Relaxed crystal structures

AuGaSe2 (Cc), relaxed in rev-vdW-DF2:
{"group": "Cc", "cell": {"a": 9.105, "b": 8.859, "c": 6.465, "beta": 131.93}, "sites": [["Au", "4a", 0, 0.0164, 0], ["Ga", "4a", 0.0889, 0.3816, 0.4571], ["Se", "4a", 0.1696, 0.3623, 0.1655], ["Se", "4a", 0.2618, 0.1706, 0.7999]]}

AuGaSe2 (I-42d), relaxed in rev-vdW-DF2:
{"group": "I-42d", "cell": {"a": 5.943, "c": 11.351}, "sites": [["Au", "4a", 0, 0, 0], ["Ga", "4b", 0, 0, 0.5], ["Se", "8d", 0.2703, 0.25, 0.125]]}

AuAsS (Pca21), relaxed in rev-vdW-DF2:
{"group": "Pca2_1", "cell": {"a": 7.922, "b": 5.868, "c": 5.709}, "sites": [["Au", "4a", 0.0025, 0.2498, 0], ["As", "4a", 0.1007, 0.1396, 0.4022], ["S", "4a", 0.0893, 0.641, 0.1036]]}

AuAsS (P21), relaxed in rev-vdW-DF2:
{"group": "P2_1", "cell": {"a": 6.391, "b": 3.918, "c": 5.369, "beta": 95.64}, "sites": [["Au", "2a", 0.4386, 0.189, 0.791], ["As", "2a", 0.1308, 0.1042, 0.023], ["S", "2a", 0.2476, 0.8506, 0.3928]]}

AuAsS (P21/m), relaxed in rev-vdW-DF2:
{"group": "P2_1/m", "cell": {"a": 5.849, "b": 3.806, "c": 6.202, "beta": 82.49}, "sites": [["Au", "2e", 0.443, 0.25, 0.2042], ["As", "2e", 0.0507, 0.25, 0.1168], ["S", "2e", 0.7685, 0.25, 0.3881]]}
